Relaxed structures: P63/mmc YCuO2(10-10) on Pnma SrH2(100)

2 cells of YCuO2(10-10) on 3 of SrH2(100), with [1-210] along [001]; the film is strained by +3.5% and +1.3% in the plane and −1.9% along its normal. The learned potential PET-MAD placed the film on the substrate, for up to three pairs of terminations. DFT then relaxed up to 6 Å on each side of the interface, with the rest of the substrate held and the rest of the film rigid, and the same atoms of each slab alone.

The interface (24 Cu, 72 H, 48 O, 36 Sr and 24 Y atoms), relaxed in r2SCAN+rVV10:
204
Lattice="0 7.2865 0 -11.494 0 0 0 0 50.4" pbc="T T F"
H -8.617 4.979 7.341
H -4.786 4.979 7.341
H -0.955 4.979 7.341
H -8.615 0.625 7.615
H -4.784 0.625 7.615
H -0.952 0.625 7.615
Sr -10.529 6.364 8.21
Sr -6.697 6.364 8.21
Sr -2.866 6.364 8.21
Sr -8.617 2.851 8.562
Sr -4.786 2.851 8.562
Sr -0.955 2.851 8.562
H -10.535 4.082 9.152
H -6.704 4.082 9.152
H -2.873 4.082 9.152
H -10.532 1.266 9.798
H -6.7 1.266 9.798
H -2.869 1.266 9.798
H -8.617 5.961 10.182
H -4.786 5.961 10.182
H -0.955 5.961 10.182
H -8.618 3.109 10.967
H -4.786 3.109 10.967
H -0.955 3.109 10.967
Sr -10.533 4.469 11.537
Sr -6.702 4.469 11.537
Sr -2.87 4.469 11.537
Sr -8.618 0.79 11.629
Sr -4.787 0.79 11.629
Sr -0.956 0.79 11.629
H -10.534 6.769 12.274
H -6.703 6.769 12.274
H -2.872 6.769 12.274
H -10.536 2.345 13.001
H -6.705 2.345 13.001
H -2.874 2.345 13.001
H -8.62 4.941 13.339
H -4.789 4.941 13.339
H -0.958 4.941 13.339
H -8.62 0.518 14.091
H -4.789 0.518 14.091
H -0.958 0.518 14.091
Sr -10.536 6.466 14.683
Sr -6.705 6.466 14.683
Sr -2.874 6.466 14.683
Sr -8.62 2.823 14.816
Sr -4.789 2.823 14.816
Sr -0.958 2.823 14.816
H -10.536 4.161 15.409
H -6.705 4.161 15.409
H -2.874 4.161 15.409
H -10.536 1.298 16.161
H -6.705 1.298 16.161
H -2.874 1.298 16.161
H -8.62 5.988 16.498
H -4.789 5.988 16.498
H -0.958 5.988 16.498
H -8.62 3.125 17.25
H -4.789 3.125 17.25
H -0.958 3.125 17.25
Sr -10.536 4.463 17.843
Sr -6.705 4.463 17.843
Sr -2.874 4.463 17.843
Sr -8.62 0.82 17.976
Sr -4.789 0.82 17.976
Sr -0.958 0.82 17.976
H -10.536 6.769 18.568
H -6.705 6.769 18.568
H -2.874 6.769 18.568
H -10.536 2.345 19.32
H -6.705 2.345 19.32
H -2.874 2.345 19.32
H -8.62 4.941 19.658
H -4.789 4.941 19.658
H -0.958 4.941 19.658
H -8.62 0.51 20.38
H -4.822 0.52 20.449
H -0.925 0.52 20.449
Sr -10.498 6.45 20.991
Sr -6.743 6.45 20.991
Sr -4.772 2.863 21.075
Sr -0.974 2.863 21.075
Sr -2.874 6.509 21.114
Sr -8.62 2.769 21.162
H -10.498 4.138 21.707
H -6.742 4.138 21.707
H -2.873 4.21 21.731
H -2.873 1.466 22.282
H -10.4 1.245 22.567
H -6.84 1.245 22.567
H -5.081 5.951 22.809
H -0.666 5.951 22.81
H -8.62 5.997 22.999
H -4.829 3.107 23.457
H -0.916 3.108 23.457
H -8.62 3.16 23.613
H -2.873 6.663 24.006
Sr -4.777 0.803 24.137
Sr -0.969 0.804 24.138
Sr -10.591 4.414 24.112
Sr -6.649 4.413 24.112
Sr -2.873 4.276 24.207
Sr -8.62 0.874 24.509
H -2.873 1.996 25.038
H -10.412 2.356 25.446
H -6.825 2.352 25.445
H -10.413 6.529 25.365
H -6.827 6.525 25.367
O -4.663 4.446 26.378
O -1.08 4.451 26.378
O -4.702 0.761 26.569
O -1.041 0.767 26.569
Cu -2.872 0.932 26.62
Cu -2.872 4.452 27.026
Y -5.648 2.601 27.344
Y -0.094 2.608 27.343
Y -5.67 6.252 27.353
Y -0.073 6.259 27.352
O -10.43 0.798 28.335
O -6.806 0.792 28.336
O -10.437 4.424 28.289
Cu -8.618 4.416 28.348
O -6.799 4.417 28.29
Cu -8.618 0.798 28.396
Cu -2.871 2.669 29.253
Cu -2.871 6.179 29.267
O -4.696 2.618 29.374
O -1.045 2.628 29.373
O -4.703 6.226 29.371
O -1.039 6.236 29.371
Y -11.482 0.79 30.326
Y -5.754 0.78 30.327
Y -11.454 4.433 30.331
Y -5.782 4.423 30.332
O -10.441 2.606 31.304
Cu -8.617 2.596 31.3
O -6.793 2.595 31.305
O -6.794 6.25 31.305
O -10.441 6.261 31.303
Cu -8.617 6.259 31.302
O -4.698 0.768 32.34
Cu -2.87 0.785 32.332
O -1.043 0.802 32.34
O -4.698 4.411 32.34
Cu -2.87 4.428 32.332
O -1.043 4.445 32.34
Y -11.489 2.609 33.315
Y -5.742 2.605 33.316
Y -5.742 6.248 33.316
Y -11.489 6.252 33.315
O -10.445 0.774 34.291
Cu -8.617 0.786 34.297
O -6.79 0.799 34.293
O -10.445 4.417 34.291
Cu -8.617 4.429 34.297
O -6.79 4.442 34.293
O -4.698 2.59 35.329
Cu -2.87 2.607 35.321
O -1.043 2.623 35.329
O -4.698 6.233 35.329
Cu -2.87 6.25 35.321
O -1.043 6.267 35.329
Y -11.489 0.787 36.304
Y -5.742 0.783 36.305
Y -11.489 4.43 36.304
Y -5.742 4.427 36.305
O -10.445 2.595 37.281
Cu -8.617 2.608 37.286
O -6.79 2.62 37.282
O -10.445 6.239 37.281
Cu -8.617 6.251 37.286
O -6.79 6.263 37.282
O -4.698 0.768 38.318
Cu -2.87 0.785 38.31
O -1.043 0.802 38.318
O -4.698 4.411 38.318
Cu -2.87 4.428 38.31
O -1.043 4.445 38.318
Y -5.696 2.598 39.295
Y -0.04 2.616 39.294
Y -5.696 6.241 39.295
Y -0.04 6.259 39.294
O -10.45 0.793 40.24
O -6.786 0.776 40.242
O -10.45 4.436 40.24
O -6.786 4.419 40.242
Cu -8.617 0.785 40.26
Cu -8.617 4.428 40.26
Cu -2.87 2.606 41.215
Cu -2.87 6.25 41.215
O -4.69 2.596 41.32
O -1.051 2.615 41.318
O -4.69 6.239 41.32
O -1.051 6.258 41.318
Y -11.294 0.789 42.257
Y -5.934 0.779 42.256
Y -11.294 4.433 42.257
Y -5.934 4.422 42.256
Cu -8.614 2.609 43.039
Cu -8.614 6.252 43.039
O -10.42 2.611 43.085
O -6.81 2.599 43.088
O -6.81 6.243 43.088
O -10.42 6.254 43.085

The strained slab of P63/mmc YCuO2(10-10) alone (24 Cu, 48 O and 24 Y atoms), relaxed in r2SCAN+rVV10:
96
Lattice="0 7.2865 0 -11.494 0 0 0 0 30.24" pbc="T T F"
O -4.67 0.799 6.846
O -1.063 0.807 6.845
O -4.669 4.443 6.847
O -1.062 4.451 6.845
Cu -2.866 0.802 6.883
Cu -2.866 4.448 6.884
Y -5.526 2.621 7.684
Y -0.207 2.63 7.683
Y -5.527 6.264 7.684
Y -0.206 6.273 7.683
O -10.433 0.807 8.611
O -6.795 0.799 8.611
O -10.433 4.449 8.611
O -6.795 4.441 8.611
Cu -8.614 0.803 8.698
Cu -8.614 4.445 8.698
O -4.697 2.619 9.703
Cu -2.867 2.624 9.685
O -1.037 2.63 9.702
O -4.698 6.263 9.702
Cu -2.867 6.268 9.682
O -1.037 6.273 9.701
Y -11.433 0.809 10.639
Y -5.796 0.798 10.64
Y -5.795 4.441 10.64
Y -11.434 4.452 10.639
O -10.433 2.631 11.619
Cu -8.614 2.625 11.617
O -6.795 2.619 11.62
O -10.433 6.274 11.619
Cu -8.614 6.268 11.617
O -6.795 6.262 11.62
O -4.695 0.787 12.648
Cu -2.868 0.803 12.64
O -1.04 0.82 12.647
O -4.695 4.43 12.648
Cu -2.868 4.447 12.64
O -1.04 4.463 12.647
Y -11.487 2.627 13.623
Y -5.739 2.623 13.624
Y -11.487 6.27 13.623
Y -5.739 6.267 13.624
O -10.443 0.792 14.599
Cu -8.615 0.804 14.605
O -6.787 0.817 14.601
O -10.443 4.436 14.599
Cu -8.615 4.448 14.605
O -6.787 4.46 14.601
O -4.695 2.608 15.637
Cu -2.868 2.625 15.629
O -1.04 2.642 15.636
O -4.695 6.251 15.637
Cu -2.868 6.268 15.629
O -1.04 6.285 15.636
Y -11.487 0.805 16.612
Y -5.739 0.802 16.613
Y -11.487 4.449 16.612
Y -5.739 4.445 16.613
O -10.443 2.614 17.588
Cu -8.615 2.626 17.594
O -6.787 2.639 17.59
O -10.443 6.257 17.588
Cu -8.615 6.269 17.594
O -6.787 6.282 17.59
O -4.695 0.787 18.626
Cu -2.868 0.803 18.618
O -1.04 0.82 18.625
O -4.695 4.43 18.626
Cu -2.868 4.447 18.618
O -1.04 4.463 18.625
Y -5.694 2.617 19.603
Y -0.038 2.634 19.602
Y -5.694 6.26 19.603
Y -0.038 6.278 19.602
O -10.447 0.811 20.548
O -6.783 0.794 20.55
O -6.783 4.438 20.55
O -10.447 4.454 20.548
Cu -8.615 0.804 20.568
Cu -8.615 4.447 20.568
Cu -2.868 2.625 21.523
Cu -2.868 6.268 21.523
O -4.688 2.614 21.628
O -1.048 2.633 21.625
O -4.688 6.258 21.628
O -1.048 6.276 21.625
Y -11.292 0.808 22.564
Y -5.932 0.797 22.564
Y -5.932 4.441 22.564
Y -11.292 4.451 22.564
Cu -8.612 2.627 23.347
Cu -8.612 6.271 23.347
O -10.418 2.63 23.392
O -6.808 2.618 23.396
O -10.418 6.273 23.392
O -6.808 6.261 23.396
